Relaxed point defects in HfSi2 (Cmcm)

Each is one defect in a periodic cell, named by the atoms that it adds and removes. Nearby atoms may have rearranged, and its site needn't be the most stable one. Unless it was free, the lattice is the bulk crystal's, which may come from another functional.

Pt in place of one Hf atom (Hf17PtSi36), relaxed in r2SCAN:
54
Lattice="-5.4832 7.2934 -3.6424 5.4832 7.2934 -3.6424 -1.8277 -7.2934 -7.2848" pbc="T T T"
Si 0.008 3.611 -11.852
Si -3.658 3.609 -11.844
Hf -1.818 5.707 -11.837
Si -3.637 6.552 -10.074
Si -0.002 6.574 -10.074
Si -5.494 -0.793 -10.043
Si -1.821 -0.829 -10.026
Si 1.86 -0.805 -10.043
Hf -3.641 1.49 -10.028
Hf 0.008 1.494 -10.03
Si -1.828 3.612 -10.046
Si -5.4 3.686 -10.009
Si 1.705 3.731 -10.021
Hf -1.822 8.841 -10.013
Si -5.624 0.824 -8.323
Si 1.965 0.804 -8.304
Si -1.826 -3.711 -8.151
Hf -3.644 -1.582 -8.222
Hf -0.002 -1.59 -8.211
Si -1.816 0.72 -8.21
Si -3.642 3.632 -8.212
Si -0.01 3.632 -8.211
Hf -1.821 5.743 -8.233
Hf 1.798 5.789 -8.195
Si -0.003 8.074 -8.206
Si -1.83 10.929 -8.159
Hf 0.018 13.008 -8.227
Si 3.662 3.88 -7.925
Si -1.823 -0.83 -6.376
Hf -3.671 1.514 -6.427
Hf 0.025 1.514 -6.414
Si -1.822 3.618 -6.387
Si 1.798 3.643 -6.354
Si -3.617 6.54 -6.367
Si -0.007 6.498 -6.388
Si 3.651 6.553 -6.365
Hf -1.825 8.793 -6.367
Hf 1.843 8.791 -6.38
Si 0.007 10.902 -6.385
Si -5.444 3.641 -6.348
Pt -1.895 -4.98 -5.945
Si -1.827 0.758 -4.586
Si 1.852 0.754 -4.574
Si -0.005 3.623 -4.554
Hf -1.809 5.708 -4.556
Si 0.009 8.019 -4.558
Hf 0.041 -1.51 -4.547
Si -3.627 3.615 -4.546
Hf 1.818 5.72 -4.543
Si -3.759 8.068 -4.505
Si 3.796 8.077 -4.494
Hf 0.013 1.499 -2.77
Si -1.818 3.595 -2.737
Si 1.829 3.597 -2.734

Pt in place of one Si atom (Hf18PtSi35), relaxed in r2SCAN:
54
Lattice="-5.4832 7.2934 -3.6424 5.4832 7.2934 -3.6424 -1.8277 -7.2934 -7.2848" pbc="T T T"
Si -3.657 3.644 -11.854
Si 0.001 3.647 -11.842
Hf -1.834 5.752 -11.841
Si -5.496 -0.772 -10.008
Si 1.828 -0.774 -10.02
Si -1.817 -0.741 -9.986
Hf -3.664 1.538 -10.027
Hf 0.005 1.537 -10.029
Si -5.469 3.646 -10.003
Si -1.829 3.645 -10.024
Si 1.816 3.646 -9.998
Si -3.659 6.525 -10.03
Si 0.002 6.525 -10.03
Hf -1.829 8.827 -10.014
Hf -1.827 5.79 -8.262
Si -1.827 -3.643 -8.182
Hf -3.652 -1.53 -8.193
Hf 0.002 -1.535 -8.196
Si -5.491 0.786 -8.201
Si 1.835 0.78 -8.203
Si -1.827 0.871 -8.181
Si -3.615 3.649 -8.154
Si -0.039 3.654 -8.152
Si 3.656 3.652 -8.19
Hf 1.837 5.758 -8.204
Si -0.007 8.03 -8.177
Hf -0.012 13.05 -8.194
Hf -1.826 -5.756 -6.382
Si -1.826 -0.723 -6.377
Hf -3.711 1.502 -6.367
Hf 0.054 1.505 -6.37
Si -5.482 3.638 -6.378
Pt -1.828 3.648 -6.372
Si 1.825 3.641 -6.375
Si -3.621 6.428 -6.372
Si -0.033 6.425 -6.372
Si 3.654 6.543 -6.39
Hf -1.829 8.818 -6.371
Hf 1.824 8.833 -6.368
Si 0.014 10.932 -6.396
Hf -0.009 -1.535 -4.56
Si -1.826 0.847 -4.566
Si 3.653 3.646 -4.552
Si -3.614 3.651 -4.592
Si -0.037 3.651 -4.589
Si -3.657 8.038 -4.565
Si 0.001 8.038 -4.563
Si 3.657 8.066 -4.555
Si 1.834 0.737 -4.536
Hf -1.822 5.798 -4.481
Hf 1.835 5.762 -4.547
Hf 0.005 1.54 -2.724
Si -1.826 3.646 -2.722
Si 1.812 3.644 -2.745

Bi in place of one Hf atom (BiHf17Si36), relaxed in r2SCAN:
54
Lattice="-5.4832 7.2934 -3.6424 5.4832 7.2934 -3.6424 -1.8277 -7.2934 -7.2848" pbc="T T T"
Si -3.635 3.644 -11.86
Si -0.014 3.644 -11.858
Hf -1.824 5.73 -11.825
Si -5.466 -0.827 -10.019
Si -1.825 -0.767 -10.022
Si 1.822 -0.825 -10.019
Hf -3.642 1.549 -10.013
Hf -0.007 1.546 -10.012
Si -1.822 3.647 -10.026
Si -5.293 3.785 -10.008
Si 1.65 3.777 -10.01
Si -3.654 6.493 -10
Si 0.009 6.504 -10.003
Hf -1.825 8.834 -10.022
Si -1.823 -3.503 -8.397
Hf -3.641 -1.539 -8.209
Hf -0.006 -1.538 -8.209
Si -5.468 0.694 -8.19
Si 1.823 0.689 -8.186
Si -1.823 0.77 -8.192
Si -3.626 3.645 -8.169
Si -0.017 3.64 -8.17
Hf -1.815 5.747 -8.194
Hf 1.815 5.77 -8.177
Si 0.002 8.073 -8.199
Hf 0.009 13.023 -8.208
Si 3.657 3.789 -8.003
Bi -1.816 -5.357 -6.394
Si -1.825 -0.765 -6.361
Hf -3.648 1.531 -6.372
Hf 0.003 1.524 -6.363
Si -1.817 3.631 -6.361
Si 1.8 3.631 -6.352
Si -3.623 6.477 -6.382
Si -0.003 6.522 -6.375
Si 3.639 6.493 -6.377
Hf -1.821 8.827 -6.384
Hf 1.827 8.824 -6.374
Si 0.003 10.929 -6.387
Si -5.452 3.638 -6.345
Si -3.648 3.644 -4.55
Si 3.661 3.65 -4.561
Hf -1.801 5.718 -4.554
Si -3.624 7.968 -4.566
Si 3.636 7.979 -4.557
Si 0.001 8.065 -4.556
Hf 0.013 -1.52 -4.526
Si -1.826 0.782 -4.538
Si 1.838 0.755 -4.546
Si -0.001 3.635 -4.546
Hf 1.805 5.724 -4.55
Si 1.851 3.624 -2.753
Hf 0.007 1.52 -2.714
Si -1.841 3.621 -2.747

Bi in place of one Si atom (BiHf18Si35), relaxed in r2SCAN:
54
Lattice="-5.4832 7.2934 -3.6424 5.4832 7.2934 -3.6424 -1.8277 -7.2934 -7.2848" pbc="T T T"
Si -3.654 3.652 -11.814
Si 0.001 3.652 -11.842
Hf -1.832 5.749 -11.835
Si 1.863 3.648 -10.056
Si -5.502 -0.771 -10.011
Si -1.811 -0.768 -10.008
Si 1.831 -0.781 -10.021
Hf -3.66 1.544 -10.016
Hf 0.008 1.542 -10.021
Si -1.824 3.645 -10.011
Si -3.657 6.515 -10.025
Si 0.003 6.514 -10.029
Hf -1.829 8.842 -10.021
Si 0.128 3.649 -8.316
Si -3.78 3.65 -8.316
Hf -1.826 5.802 -8.257
Si -1.828 -3.638 -8.225
Hf -3.656 -1.541 -8.204
Hf 0.005 -1.543 -8.197
Si -5.503 0.775 -8.205
Si -1.825 0.76 -8.187
Si 1.843 0.766 -8.209
Si 3.653 3.651 -8.2
Hf 1.828 5.754 -8.196
Si -0.016 8.065 -8.193
Hf -0.005 13.047 -8.194
Hf -1.831 -5.744 -6.387
Si -0.042 -3.647 -6.404
Si -1.828 -0.795 -6.377
Hf -3.724 1.486 -6.377
Hf 0.068 1.485 -6.376
Si -5.489 3.64 -6.374
Bi -1.828 3.64 -6.368
Si 1.832 3.64 -6.372
Si -3.648 6.538 -6.368
Si -0.005 6.54 -6.366
Si 3.655 6.509 -6.374
Hf -1.827 8.84 -6.364
Hf 1.822 8.831 -6.37
Si -0.039 10.936 -6.334
Hf -0.002 -1.539 -4.552
Si -1.829 0.75 -4.559
Si 1.844 0.773 -4.55
Si 3.658 3.647 -4.557
Si 3.656 8.067 -4.556
Hf -1.828 5.808 -4.482
Hf 1.834 5.754 -4.55
Si -3.658 8.081 -4.546
Si 0.002 8.084 -4.542
Si -3.784 3.649 -4.435
Si 0.129 3.65 -4.434
Hf 0.006 1.538 -2.73
Si -1.833 3.645 -2.73
Si 1.871 3.645 -2.696
